Relaxed structures from a DFT study of interstitial H near the interface of h-BN on monolayer MoS2

They can include metastable forms and reference structures, such as a clean host or a free molecule. Learned potentials proposed many of the starting structures, and made any amorphous part.

A periodic cell (B126HMo26N126S52, net moment 1 μB), relaxed in r2SCAN+rVV10:
331
Lattice="11.4384 0 0 0 19.8119 0 0 0 16.3476" pbc="T T T"
S 4.438 0.06 1.527
S 1.359 0.821 1.526
S 9.717 1.585 1.523
S 6.638 2.348 1.522
S 3.56 3.109 1.522
S 0.479 3.874 1.521
S 8.836 4.637 1.52
S 5.76 5.399 1.519
S 2.681 6.162 1.52
S 11.038 6.925 1.521
S 7.958 7.685 1.52
S 4.88 8.448 1.522
S 1.8 9.212 1.525
S 10.159 9.971 1.525
S 7.078 10.732 1.525
S 3.996 11.497 1.53
S 0.919 12.259 1.535
S 9.28 13.019 1.532
S 6.196 13.781 1.532
S 3.115 14.544 1.539
S 0.041 15.305 1.54
S 8.401 16.066 1.532
S 5.316 16.828 1.532
S 2.238 17.588 1.535
S 10.6 18.349 1.531
S 7.519 19.112 1.527
Mo 11.037 0.318 3.082
Mo 7.958 1.08 3.079
Mo 4.879 1.841 3.079
Mo 1.799 2.603 3.078
Mo 10.156 3.367 3.077
Mo 7.078 4.129 3.075
Mo 4 4.89 3.076
Mo 0.92 5.653 3.076
Mo 9.277 6.415 3.075
Mo 6.199 7.176 3.076
Mo 3.12 7.938 3.078
Mo 0.04 8.7 3.079
Mo 8.398 9.46 3.079
Mo 5.318 10.223 3.081
Mo 2.239 10.986 3.085
Mo 10.598 11.746 3.086
Mo 7.518 12.508 3.085
Mo 4.437 13.273 3.09
Mo 1.359 14.035 3.093
Mo 9.719 14.796 3.091
Mo 6.638 15.559 3.088
Mo 3.558 16.322 3.091
Mo 0.479 17.083 3.091
Mo 8.839 17.845 3.086
Mo 5.759 18.606 3.084
Mo 2.679 19.367 3.085
S 4.44 0.066 4.638
S 1.358 0.827 4.638
S 9.715 1.591 4.635
S 6.638 2.352 4.633
S 3.561 3.112 4.633
S 0.478 3.876 4.632
S 8.835 4.638 4.632
S 5.76 5.398 4.631
S 2.681 6.161 4.632
S 11.037 6.922 4.632
S 7.958 7.682 4.633
S 4.88 8.443 4.634
S 1.8 9.205 4.636
S 10.158 9.964 4.636
S 7.078 10.726 4.637
S 3.998 11.49 4.641
S 0.919 12.252 4.644
S 9.279 13.014 4.643
S 6.199 13.779 4.643
S 3.118 14.543 4.647
S 0.04 15.306 4.648
S 8.399 16.07 4.644
S 5.32 16.832 4.643
S 2.239 17.593 4.645
S 10.597 18.356 4.642
S 7.519 19.118 4.638
N 6.385 0.528 7.946
N 7.203 4.772 7.943
B 7.475 6.188 7.934
N 8.838 6.659 7.943
N 6.385 7.131 7.924
B 9.109 8.075 7.943
B 6.658 8.547 7.938
B 4.207 9.018 7.949
N 8.02 9.019 7.943
B 1.756 9.489 7.945
N 3.118 9.961 7.944
N 0.666 10.433 7.937
B 0.939 11.849 7.941
N 2.301 12.32 7.944
N 1.484 14.678 7.926
B 1.756 16.093 7.922
N 3.119 16.565 7.929
B 10.743 16.565 7.941
N 0.666 17.038 7.911
B 3.39 17.98 7.935
B 0.939 18.453 7.931
N 4.752 18.452 7.947
N 2.301 18.925 7.937
B 9.926 18.924 7.949
B 5.023 0.056 7.954
N 8.837 0.056 7.951
B 2.573 0.528 7.98
B 0.123 1 7.995
N 3.934 1 7.98
N 1.484 1.472 8.02
B 9.11 1.471 7.97
B 6.658 1.943 7.954
N 10.472 1.943 8.007
B 4.206 2.415 7.999
N 8.02 2.414 7.959
B 1.756 2.886 8.047
N 5.568 2.886 7.971
N 3.117 3.358 8.04
B 10.744 3.357 8.027
B 8.293 3.829 7.966
B 5.84 4.301 7.963
N 9.655 4.3 7.998
B 3.389 4.773 8.022
B 0.939 5.244 8.041
N 4.75 5.244 7.979
N 2.3 5.716 8.032
B 9.927 5.715 7.986
N 11.288 6.187 8.011
B 5.023 6.659 7.952
B 2.572 7.13 7.987
B 0.122 7.602 7.977
N 3.934 7.602 7.958
N 1.483 8.073 7.97
N 10.471 8.546 7.951
N 5.569 9.491 7.953
B 10.743 9.962 7.95
B 8.292 10.435 7.979
B 5.842 10.906 7.991
N 9.653 10.906 7.974
B 3.391 11.377 7.959
N 7.203 11.378 8.016
N 4.753 11.849 7.997
B 9.926 12.321 7.988
B 7.475 12.793 8.04
N 11.287 12.792 7.957
B 5.025 13.264 8.016
N 8.837 13.264 8.031
B 2.573 13.736 7.954
B 0.122 14.207 7.952
N 3.936 14.206 7.984
B 9.109 14.679 8.011
B 6.658 15.15 8.033
N 10.469 15.151 7.966
B 4.208 15.621 7.973
N 8.019 15.622 8.025
N 5.569 16.093 8.002
B 8.291 17.036 7.983
B 5.841 17.508 7.972
N 9.653 17.509 7.952
N 7.202 17.98 7.969
B 7.475 19.395 7.95
N 11.288 19.397 7.951
N 0.667 3.829 8.062
N 6.386 13.735 8.053
N 5.025 0.055 11.245
N 2.573 0.527 11.238
N 0.12 0.999 11.244
B 3.935 0.998 11.244
B 1.483 1.47 11.244
B 10.47 1.941 11.249
N 4.207 2.412 11.249
N 1.755 2.884 11.249
B 3.117 3.355 11.249
B 7.202 4.769 11.25
B 4.751 5.24 11.25
N 7.475 6.184 11.25
N 5.024 6.655 11.25
B 8.836 6.656 11.25
N 2.572 7.128 11.25
B 6.385 7.126 11.249
B 3.934 7.598 11.248
B 1.483 8.071 11.249
N 9.109 8.07 11.249
N 6.658 8.541 11.247
B 10.471 8.543 11.248
N 4.207 9.012 11.243
B 8.019 9.012 11.246
N 1.755 9.486 11.243
B 5.568 9.484 11.242
B 3.118 9.955 11.233
N 10.743 9.957 11.243
B 0.666 10.43 11.238
N 8.29 10.427 11.242
N 5.841 10.898 11.238
B 9.651 10.899 11.233
N 3.392 11.367 11.212
B 7.202 11.371 11.238
N 0.938 11.845 11.222
B 4.753 11.842 11.219
B 2.305 12.312 11.195
N 9.921 12.312 11.214
N 7.473 12.786 11.236
B 11.281 12.786 11.196
N 5.027 13.257 11.213
B 8.834 13.258 11.221
N 2.586 13.718 11.161
B 6.386 13.73 11.231
N 0.101 14.197 11.162
B 3.937 14.199 11.196
N 9.102 14.675 11.215
N 6.654 15.147 11.242
B 10.463 15.145 11.196
N 4.203 15.619 11.222
B 8.015 15.619 11.236
N 1.758 16.111 11.156
B 5.565 16.09 11.239
B 3.117 16.569 11.192
N 10.743 16.562 11.222
B 0.667 17.041 11.192
N 8.291 17.034 11.247
N 5.84 17.506 11.245
B 9.653 17.505 11.241
N 3.392 17.984 11.209
B 7.202 17.977 11.25
N 0.937 18.456 11.209
B 4.752 18.452 11.234
B 2.3 18.925 11.217
N 9.925 18.922 11.245
B 11.286 19.396 11.233
B 8.836 0.053 11.25
B 6.386 0.525 11.25
N 9.108 1.468 11.251
N 6.658 1.94 11.251
B 8.019 2.411 11.251
B 5.569 2.883 11.25
N 10.742 3.355 11.251
B 0.666 3.827 11.25
N 8.292 3.826 11.251
N 5.841 4.298 11.25
B 9.653 4.298 11.251
N 3.39 4.77 11.25
N 0.938 5.242 11.251
B 2.3 5.713 11.25
N 9.926 5.713 11.251
B 11.287 6.185 11.251
N 0.121 7.599 11.251
N 7.474 19.393 11.252
B 1.482 14.676 11.352
H 1.484 14.683 12.717
B 1.754 2.875 14.449
N 0.665 3.817 14.437
B 7.472 12.781 14.449
N 6.382 13.724 14.441
B 5.021 0.044 14.54
N 8.835 0.043 14.544
B 2.571 0.517 14.52
N 6.383 0.515 14.547
B 0.121 0.988 14.502
N 3.932 0.988 14.515
N 1.482 1.46 14.476
B 9.108 1.459 14.525
B 6.656 1.931 14.541
N 10.47 1.931 14.489
B 4.204 2.404 14.497
N 8.018 2.402 14.537
N 5.566 2.875 14.525
N 3.115 3.346 14.457
B 10.742 3.346 14.47
B 8.291 3.817 14.532
B 5.838 4.29 14.534
N 9.653 4.289 14.5
B 3.387 4.761 14.476
B 0.936 5.232 14.458
N 4.748 5.233 14.518
N 2.298 5.704 14.466
B 9.925 5.704 14.512
N 11.286 6.176 14.487
B 5.021 6.648 14.541
B 2.57 7.119 14.508
B 0.119 7.59 14.52
N 3.932 7.591 14.534
N 1.481 8.063 14.526
B 9.107 8.063 14.547
B 6.656 8.536 14.548
N 10.469 8.535 14.542
B 4.205 9.007 14.54
N 8.018 9.008 14.542
N 5.567 9.479 14.532
B 10.74 9.951 14.547
B 8.29 10.423 14.506
B 5.84 10.894 14.496
N 9.651 10.895 14.519
N 7.201 11.366 14.467
N 4.75 11.837 14.506
B 9.922 12.31 14.528
B 5.023 13.251 14.501
N 8.834 13.253 14.473
B 9.105 14.667 14.508
B 6.655 15.138 14.465
N 8.017 15.61 14.474
N 5.565 16.08 14.505
B 8.289 17.024 14.518
B 5.838 17.496 14.527
N 7.2 17.967 14.524
B 7.473 19.383 14.543
N 7.201 4.761 14.554
B 7.473 6.176 14.561
N 8.835 6.648 14.552
N 6.383 7.12 14.568
B 1.754 9.478 14.555
N 3.116 9.95 14.553
N 0.664 10.423 14.572
B 3.389 11.365 14.559
B 0.936 11.837 14.607
N 2.3 12.309 14.621
N 11.284 12.781 14.607
N 3.932 14.194 14.579
N 10.467 15.138 14.601
B 4.205 15.609 14.575
N 3.116 16.553 14.64
B 10.739 16.554 14.612
N 9.651 17.496 14.561
B 3.388 17.97 14.59
B 0.937 18.442 14.597
N 4.749 18.44 14.553
N 2.299 18.913 14.578
B 9.924 18.912 14.554
N 11.287 19.384 14.552
B 2.577 13.719 14.67
B 0.112 14.193 14.673
B 1.755 16.088 14.706
N 0.664 17.026 14.662
N 1.481 14.665 14.765

A periodic cell (B126HMo26N126S52, net moment 1 μB), relaxed in r2SCAN+rVV10:
331
Lattice="11.4384 0 0 0 19.8119 0 0 0 16.3476" pbc="T T T"
S 4.197 0.176 1.532
S 1.118 0.938 1.528
S 9.476 1.702 1.524
S 6.399 2.463 1.523
S 3.319 3.226 1.523
S 0.237 3.99 1.52
S 8.597 4.753 1.519
S 5.521 5.515 1.518
S 2.44 6.279 1.518
S 10.797 7.04 1.518
S 7.718 7.801 1.517
S 4.639 8.566 1.519
S 1.56 9.327 1.52
S 9.918 10.087 1.52
S 6.836 10.851 1.522
S 3.757 11.615 1.526
S 0.681 12.376 1.527
S 9.038 13.137 1.527
S 5.955 13.901 1.531
S 2.878 14.663 1.537
S 11.24 15.423 1.533
S 8.157 16.185 1.532
S 5.075 16.945 1.538
S 1.999 17.705 1.539
S 10.359 18.467 1.531
S 7.277 19.228 1.53
Mo 10.796 0.435 3.083
Mo 7.718 1.197 3.081
Mo 4.639 1.958 3.082
Mo 1.558 2.721 3.079
Mo 9.916 3.484 3.076
Mo 6.839 4.246 3.075
Mo 3.76 5.008 3.075
Mo 0.678 5.77 3.074
Mo 9.037 6.531 3.073
Mo 5.96 7.293 3.074
Mo 2.88 8.056 3.074
Mo 11.237 8.816 3.074
Mo 8.158 9.577 3.075
Mo 5.078 10.341 3.077
Mo 1.999 11.102 3.079
Mo 10.358 11.863 3.08
Mo 7.277 12.627 3.082
Mo 4.197 13.39 3.087
Mo 1.119 14.151 3.088
Mo 9.478 14.914 3.086
Mo 6.397 15.676 3.089
Mo 3.318 16.438 3.094
Mo 0.239 17.199 3.09
Mo 8.598 17.962 3.086
Mo 5.518 18.723 3.089
Mo 2.438 19.484 3.089
S 4.199 0.182 4.642
S 1.115 0.946 4.64
S 9.476 1.709 4.636
S 6.4 2.469 4.635
S 3.319 3.232 4.634
S 0.236 3.995 4.632
S 8.597 4.756 4.631
S 5.521 5.517 4.63
S 2.439 6.28 4.63
S 10.796 7.04 4.63
S 7.718 7.799 4.63
S 4.639 8.562 4.63
S 1.559 9.322 4.631
S 9.917 10.081 4.632
S 6.837 10.844 4.634
S 3.757 11.607 4.636
S 0.679 12.367 4.638
S 9.038 13.131 4.638
S 5.957 13.895 4.642
S 2.877 14.657 4.646
S 11.239 15.421 4.644
S 8.159 16.185 4.643
S 5.079 16.947 4.647
S 1.997 17.708 4.647
S 10.357 18.473 4.642
S 7.28 19.234 4.641
N 8.908 0.016 7.941
N 7.273 4.733 7.949
B 7.545 6.148 7.934
N 8.908 6.619 7.923
N 6.456 7.091 7.939
B 9.18 8.035 7.937
B 6.729 8.507 7.947
N 10.542 8.507 7.946
B 1.827 9.45 7.948
N 3.189 9.921 7.942
B 3.462 11.337 7.948
N 2.372 12.28 7.943
B 2.644 13.696 7.939
N 4.007 14.166 7.947
N 1.554 14.638 7.936
B 4.278 15.582 7.941
B 1.827 16.054 7.924
N 3.189 16.525 7.908
N 0.737 16.998 7.927
B 5.912 17.468 7.948
B 3.461 17.941 7.928
B 1.01 18.413 7.937
N 4.823 18.413 7.934
N 2.372 18.886 7.94
B 9.998 18.884 7.948
B 7.546 19.356 7.944
B 5.095 0.016 7.961
B 2.644 0.488 7.988
N 6.456 0.488 7.953
B 0.194 0.96 7.983
N 4.006 0.96 7.999
N 1.555 1.431 8.018
B 9.181 1.431 7.953
B 6.728 1.903 7.966
N 10.543 1.903 7.979
B 4.277 2.375 8.025
N 8.091 2.375 7.951
B 1.827 2.846 8.044
N 5.639 2.847 8.002
B 10.816 3.317 7.992
N 0.738 3.789 8.034
B 8.363 3.789 7.95
B 5.911 4.261 7.988
N 9.726 4.261 7.959
B 3.46 4.732 8.038
B 1.01 5.204 8.017
N 4.821 5.204 8.008
N 2.371 5.675 8.03
B 9.998 5.676 7.951
N 11.36 6.147 7.975
B 5.094 6.619 7.972
B 2.643 7.09 7.987
B 0.193 7.562 7.959
N 4.005 7.562 7.97
N 1.554 8.034 7.962
B 4.278 8.978 7.952
N 8.091 8.979 7.951
N 5.64 9.45 7.956
B 10.814 9.923 7.967
N 0.737 10.394 7.956
B 8.364 10.395 7.994
B 5.913 10.866 7.983
N 9.725 10.866 8.004
N 7.275 11.337 8.02
B 1.009 11.809 7.963
N 4.824 11.808 7.973
B 9.997 12.281 8.024
B 7.547 12.752 8.041
N 11.358 12.753 7.997
B 5.096 13.224 7.984
N 6.457 13.695 8.027
B 0.192 14.167 7.979
B 9.18 14.639 8.032
B 6.729 15.11 8.008
N 10.541 15.11 8
N 8.091 15.582 8.022
N 5.641 16.053 7.963
B 10.814 16.525 7.963
B 8.363 16.996 7.98
N 9.724 17.468 7.962
N 7.274 17.94 7.954
N 11.359 19.357 7.951
N 3.188 3.318 8.059
N 8.908 13.224 8.056
N 5.099 0.021 11.213
B 8.909 0.015 11.249
N 2.644 0.494 11.213
B 6.459 0.49 11.234
N 0.194 0.959 11.245
B 4.007 0.962 11.22
B 1.555 1.434 11.234
N 6.732 1.904 11.245
B 10.543 1.902 11.249
N 4.28 2.377 11.239
B 8.093 2.375 11.249
N 1.828 2.848 11.245
B 5.642 2.847 11.243
B 3.19 3.319 11.244
N 10.815 3.317 11.25
B 0.738 3.79 11.248
N 8.365 3.79 11.25
N 5.914 4.262 11.247
B 9.727 4.261 11.249
N 3.463 4.734 11.248
B 7.276 4.732 11.248
N 1.011 5.205 11.249
B 4.824 5.205 11.247
B 2.373 5.676 11.248
N 9.999 5.676 11.249
N 7.548 6.147 11.248
B 11.36 6.148 11.249
N 5.097 6.619 11.248
B 8.91 6.619 11.248
N 2.645 7.091 11.249
B 6.458 7.09 11.248
N 0.195 7.562 11.249
B 4.007 7.562 11.248
B 1.556 8.034 11.249
N 9.182 8.033 11.248
N 6.731 8.504 11.248
B 10.544 8.505 11.248
N 4.279 8.977 11.248
B 8.092 8.976 11.247
N 1.829 9.449 11.249
B 5.641 9.447 11.247
B 3.19 9.92 11.247
N 10.816 9.92 11.248
B 0.739 10.392 11.247
N 8.365 10.39 11.247
N 5.914 10.861 11.243
B 9.726 10.862 11.246
N 3.462 11.335 11.243
B 7.276 11.333 11.243
N 1.011 11.807 11.243
B 4.825 11.804 11.234
B 2.373 12.28 11.238
N 9.998 12.276 11.243
N 7.548 12.748 11.239
B 11.358 12.748 11.233
N 5.099 13.216 11.214
B 8.909 13.22 11.239
N 2.645 13.695 11.222
B 6.46 13.691 11.221
N 0.189 14.162 11.212
B 4.012 14.161 11.197
B 1.549 14.635 11.195
N 9.181 14.636 11.236
N 6.734 15.106 11.214
B 10.541 15.108 11.219
N 4.293 15.568 11.164
B 8.093 15.58 11.231
N 1.808 16.046 11.161
B 5.645 16.048 11.198
N 10.809 16.524 11.213
B 0.732 16.994 11.195
N 8.362 16.997 11.24
N 5.911 17.468 11.224
B 9.722 17.468 11.234
B 7.272 17.94 11.239
N 3.465 17.96 11.161
N 1.012 18.411 11.223
B 4.824 18.419 11.196
B 2.374 18.89 11.195
N 9.998 18.884 11.246
N 7.547 19.356 11.245
B 11.361 19.355 11.24
N 9.181 1.43 11.251
B 3.189 16.525 11.355
H 3.186 16.527 12.72
N 3.193 3.313 14.434
B 7.551 12.749 14.45
N 8.912 13.221 14.431
B 2.649 0.485 14.537
N 6.461 0.484 14.545
B 0.199 0.955 14.518
N 4.01 0.955 14.513
N 1.561 1.426 14.483
B 9.186 1.427 14.539
B 6.733 1.899 14.525
N 10.548 1.898 14.514
B 4.282 2.371 14.472
N 8.095 2.37 14.539
B 1.832 2.841 14.451
N 5.643 2.842 14.49
B 10.82 3.313 14.5
N 0.743 3.784 14.459
B 8.368 3.785 14.541
B 5.916 4.257 14.504
N 9.73 4.256 14.534
B 3.465 4.728 14.454
N 7.277 4.729 14.543
B 1.015 5.199 14.477
N 4.826 5.2 14.484
N 2.376 5.671 14.464
B 10.003 5.672 14.543
N 11.364 6.143 14.52
B 5.099 6.615 14.52
B 2.648 7.086 14.506
B 0.198 7.559 14.534
N 4.01 7.559 14.523
N 1.559 8.03 14.531
B 6.734 8.504 14.543
N 10.547 8.504 14.546
B 4.283 8.974 14.539
N 8.096 8.976 14.538
B 1.831 9.446 14.544
N 5.645 9.447 14.533
N 3.193 9.918 14.55
B 10.818 9.919 14.522
N 0.742 10.391 14.534
B 8.368 10.391 14.492
B 5.918 10.862 14.506
N 9.73 10.863 14.482
N 7.279 11.334 14.467
B 1.013 11.806 14.535
N 4.828 11.806 14.524
B 10.001 12.278 14.463
N 11.363 12.75 14.499
B 5.101 13.22 14.538
N 6.461 13.692 14.481
B 0.195 14.164 14.542
B 9.184 14.635 14.46
B 6.734 15.106 14.512
N 10.546 15.107 14.507
N 8.094 15.578 14.474
B 8.367 16.992 14.518
N 9.729 17.464 14.536
B 5.099 0.013 14.563
N 8.913 0.011 14.55
B 7.55 6.144 14.558
N 8.913 6.616 14.57
N 6.46 7.088 14.553
B 9.185 8.032 14.554
B 3.466 11.334 14.55
N 2.376 12.278 14.566
B 2.648 13.691 14.612
N 4.012 14.163 14.622
N 1.557 14.636 14.632
N 5.644 16.048 14.603
B 10.817 16.521 14.559
N 0.741 16.993 14.643
B 5.917 17.465 14.601
N 7.277 17.936 14.553
B 1.014 18.409 14.616
N 4.827 18.409 14.635
N 2.377 18.881 14.63
B 10.002 18.88 14.552
B 7.55 19.352 14.553
N 11.365 19.351 14.561
B 4.288 15.574 14.685
B 1.825 16.048 14.703
B 3.467 17.943 14.699
N 3.194 16.521 14.784

A periodic cell (B126HMo26N126S52, charge +1), relaxed in r2SCAN+rVV10:
331
Lattice="11.4384 0 0 0 19.8119 0 0 0 16.3476" pbc="T T T"
S 10.334 0.739 1.524
S 7.26 1.5 1.526
S 4.18 2.264 1.527
S 1.099 3.024 1.529
S 9.458 3.782 1.531
S 6.378 4.545 1.532
S 3.299 5.307 1.532
S 0.221 6.066 1.533
S 8.578 6.828 1.533
S 5.497 7.591 1.533
S 2.42 8.351 1.532
S 10.78 9.113 1.531
S 7.699 9.874 1.531
S 4.618 10.633 1.528
S 1.539 11.393 1.526
S 9.898 12.158 1.527
S 6.82 12.917 1.525
S 3.739 13.674 1.518
S 0.653 14.44 1.517
S 9.016 15.207 1.522
S 5.945 15.969 1.517
S 2.858 16.735 1.497
S 11.209 17.501 1.516
S 8.138 18.262 1.521
S 5.065 19.028 1.518
S 1.975 19.794 1.519
Mo 8.577 0.226 3.079
Mo 5.5 0.989 3.079
Mo 2.419 1.751 3.08
Mo 10.777 2.511 3.084
Mo 7.698 3.273 3.086
Mo 4.619 4.037 3.087
Mo 1.54 4.797 3.087
Mo 9.899 5.558 3.089
Mo 6.818 6.322 3.089
Mo 3.739 7.084 3.089
Mo 0.661 7.845 3.088
Mo 9.02 8.607 3.088
Mo 5.938 9.369 3.087
Mo 2.859 10.13 3.085
Mo 11.219 10.892 3.084
Mo 8.139 11.653 3.083
Mo 5.058 12.413 3.079
Mo 1.978 13.176 3.075
Mo 10.336 13.939 3.076
Mo 7.257 14.699 3.075
Mo 4.178 15.462 3.062
Mo 1.096 16.226 3.062
Mo 9.455 16.988 3.074
Mo 6.379 17.75 3.072
Mo 3.299 18.515 3.063
Mo 0.216 19.277 3.074
S 10.337 0.73 4.635
S 7.258 1.492 4.638
S 4.179 2.256 4.638
S 1.1 3.016 4.64
S 9.459 3.776 4.642
S 6.377 4.541 4.644
S 3.299 5.304 4.644
S 0.222 6.065 4.645
S 8.579 6.828 4.645
S 5.497 7.593 4.645
S 2.42 8.355 4.644
S 10.781 9.117 4.644
S 7.699 9.88 4.643
S 4.618 10.641 4.64
S 1.541 11.404 4.638
S 9.899 12.166 4.637
S 6.817 12.925 4.635
S 3.738 13.689 4.627
S 0.658 14.452 4.626
S 9.016 15.21 4.631
S 5.934 15.97 4.625
S 2.857 16.733 4.614
S 11.217 17.494 4.625
S 8.136 18.257 4.631
S 5.056 19.019 4.627
S 1.98 19.78 4.627
N 8.642 0.322 7.922
B 8.915 1.739 7.936
N 10.277 2.21 7.944
B 4.013 9.284 7.95
N 2.923 10.228 7.928
B 3.196 11.643 7.933
B 0.744 12.114 7.948
N 4.557 12.115 7.94
N 2.106 12.588 7.944
N 8.642 13.53 7.945
B 8.914 14.944 7.945
B 8.097 17.304 7.947
N 9.459 17.775 7.943
B 9.732 19.191 7.936
B 7.279 19.663 7.941
B 4.829 0.322 7.981
B 2.378 0.794 7.984
N 6.19 0.794 7.953
N 3.739 1.265 7.979
B 11.366 1.266 7.95
N 1.289 1.737 7.962
B 6.464 2.21 7.952
B 4.012 2.681 7.958
N 7.825 2.682 7.954
B 1.561 3.153 7.957
N 5.374 3.153 7.96
N 2.923 3.624 7.952
B 10.548 3.626 7.977
N 0.472 4.097 7.974
B 8.098 4.098 7.998
B 5.648 4.569 7.983
N 9.46 4.569 8.017
B 3.196 5.04 7.96
N 7.009 5.04 8.02
B 0.744 5.513 7.991
N 4.558 5.511 7.975
N 2.106 5.983 7.969
B 9.732 5.984 8.047
B 7.282 6.455 8.046
N 11.093 6.455 8.034
B 4.831 6.926 7.987
B 2.378 7.398 7.966
N 6.192 7.397 8.029
N 3.741 7.869 7.961
B 11.365 7.87 8.02
N 1.288 8.341 7.977
B 6.464 8.812 8.015
N 10.275 8.813 8.041
N 7.825 9.284 8.04
B 1.56 9.755 7.952
N 5.375 9.755 7.969
B 10.548 10.226 7.996
N 0.471 10.699 7.959
B 8.097 10.698 7.998
B 5.647 11.17 7.956
N 9.459 11.17 7.987
N 7.008 11.642 7.967
B 9.731 12.585 7.956
B 7.28 13.057 7.952
N 11.093 13.058 7.952
B 4.83 13.53 7.962
B 2.379 14.002 7.976
N 6.191 14.002 7.962
N 3.74 14.474 7.995
B 11.366 14.473 7.964
N 1.29 14.946 7.996
B 6.463 15.417 7.971
N 10.277 15.417 7.957
B 4.013 15.888 8.016
N 7.824 15.889 7.952
B 1.561 16.36 8.014
N 5.373 16.361 8.009
N 2.923 16.832 8.046
B 10.549 16.831 7.964
N 0.472 17.303 8.003
B 5.645 17.776 7.995
B 3.195 18.248 8.028
N 7.007 18.247 7.96
B 0.744 18.718 7.991
N 4.556 18.719 8.018
N 2.106 19.19 8.017
N 11.094 19.661 7.956
N 8.643 6.926 8.075
B 8.914 8.341 8.058
B 2.923 16.829 11.116
N 4.829 0.318 11.24
N 2.377 0.79 11.239
B 6.192 0.793 11.248
B 3.74 1.265 11.241
B 1.287 1.737 11.248
B 4.556 12.108 11.248
B 2.104 12.579 11.241
B 11.092 13.052 11.248
N 4.829 13.527 11.24
N 2.378 13.998 11.223
B 6.192 13.997 11.242
B 3.74 14.464 11.206
N 11.366 14.47 11.24
B 1.287 14.936 11.206
N 6.463 15.414 11.241
B 10.275 15.413 11.241
N 4.011 15.886 11.187
B 7.827 15.886 11.246
N 1.562 16.358 11.187
B 5.38 16.358 11.207
N 10.549 16.829 11.239
B 0.467 17.304 11.206
N 5.647 17.773 11.224
B 9.459 17.774 11.245
N 3.195 18.243 11.185
B 7.011 18.246 11.24
N 0.744 18.716 11.223
B 4.562 18.72 11.206
B 2.102 19.193 11.205
B 11.091 19.663 11.24
B 8.642 0.321 11.252
N 11.365 1.262 11.252
N 8.914 1.734 11.258
N 6.462 2.205 11.258
B 10.275 2.208 11.255
N 4.011 2.676 11.257
B 7.824 2.679 11.257
N 1.56 3.148 11.258
B 5.373 3.15 11.257
B 2.921 3.622 11.257
N 10.547 3.62 11.259
B 0.47 4.093 11.258
N 8.096 4.092 11.259
N 5.645 4.563 11.26
B 9.457 4.565 11.257
N 3.194 5.035 11.261
B 7.007 5.036 11.258
N 0.743 5.507 11.259
B 4.555 5.507 11.259
B 2.104 5.979 11.259
N 9.73 5.979 11.259
N 7.279 6.45 11.259
B 11.091 6.45 11.258
N 4.827 6.922 11.26
B 8.64 6.922 11.258
N 2.377 7.394 11.26
B 6.189 7.394 11.259
B 3.738 7.865 11.259
N 11.364 7.866 11.259
B 1.287 8.336 11.258
N 8.913 8.338 11.259
N 6.462 8.809 11.26
B 10.274 8.808 11.258
N 4.011 9.281 11.259
B 7.824 9.28 11.259
N 1.56 9.753 11.258
B 5.373 9.751 11.258
B 2.921 10.222 11.256
N 10.547 10.225 11.26
B 0.47 10.694 11.256
N 8.096 10.697 11.261
N 5.645 11.168 11.259
B 9.458 11.166 11.259
N 3.194 11.639 11.252
B 7.007 11.638 11.258
N 0.743 12.111 11.253
N 9.731 12.584 11.259
N 7.28 13.056 11.258
B 8.642 13.526 11.255
N 8.915 14.943 11.255
N 8.098 17.301 11.252
N 9.731 19.188 11.251
N 7.28 19.659 11.252
H 2.915 16.81 13.163
N 2.917 16.819 14.203
N 8.642 6.916 14.442
B 3.202 18.3 14.445
B 4.83 0.328 14.542
B 2.375 0.801 14.541
N 3.737 1.258 14.548
B 10.546 3.618 14.534
N 0.469 4.088 14.541
B 8.098 4.089 14.514
B 5.647 4.562 14.536
N 9.459 4.559 14.496
N 7.008 5.03 14.497
B 0.742 5.505 14.526
N 4.557 5.502 14.545
N 2.104 5.975 14.55
B 9.731 5.974 14.468
B 7.281 6.445 14.471
N 11.091 6.446 14.483
B 4.83 6.917 14.531
N 6.191 7.386 14.49
B 11.363 7.86 14.495
N 1.286 8.332 14.538
B 8.913 8.329 14.458
B 6.464 8.799 14.502
N 10.274 8.803 14.475
N 7.824 9.272 14.477
N 5.374 9.743 14.547
B 10.545 10.214 14.518
B 8.096 10.683 14.519
N 9.456 11.158 14.529
B 2.373 13.981 14.531
N 3.74 14.46 14.521
N 1.282 14.933 14.518
B 4.056 15.835 14.46
B 1.496 16.327 14.462
N 5.371 16.347 14.504
N 0.463 17.29 14.51
B 5.647 17.768 14.508
N 6.998 18.235 14.547
B 0.733 18.713 14.513
N 4.552 18.713 14.494
N 2.102 19.183 14.496
N 8.638 0.31 14.584
N 6.188 0.786 14.565
B 11.362 1.26 14.56
N 1.285 1.729 14.559
B 8.912 1.73 14.57
B 6.463 2.206 14.563
N 10.274 2.198 14.563
B 4.011 2.68 14.565
N 7.824 2.672 14.556
B 1.559 3.15 14.562
N 5.373 3.144 14.56
N 2.921 3.617 14.57
B 3.194 5.034 14.56
B 2.377 7.389 14.55
N 3.739 7.86 14.557
B 4.012 9.272 14.565
B 1.559 9.744 14.56
N 2.921 10.219 14.585
N 0.469 10.69 14.553
B 5.647 11.153 14.562
B 3.195 11.628 14.58
N 7.006 11.629 14.552
B 0.739 12.1 14.565
N 4.556 12.102 14.581
N 2.104 12.58 14.566
B 9.726 12.568 14.563
B 7.28 13.039 14.57
N 11.088 13.045 14.569
B 4.836 13.505 14.563
N 8.638 13.516 14.577
N 6.189 13.988 14.565
B 11.349 14.453 14.56
B 8.908 14.927 14.578
B 6.469 15.396 14.554
N 10.27 15.404 14.567
N 7.821 15.876 14.569
B 10.529 16.816 14.557
B 8.09 17.29 14.565
N 9.451 17.763 14.571
B 9.724 19.18 14.57
N 11.091 19.648 14.55
B 7.276 19.655 14.567
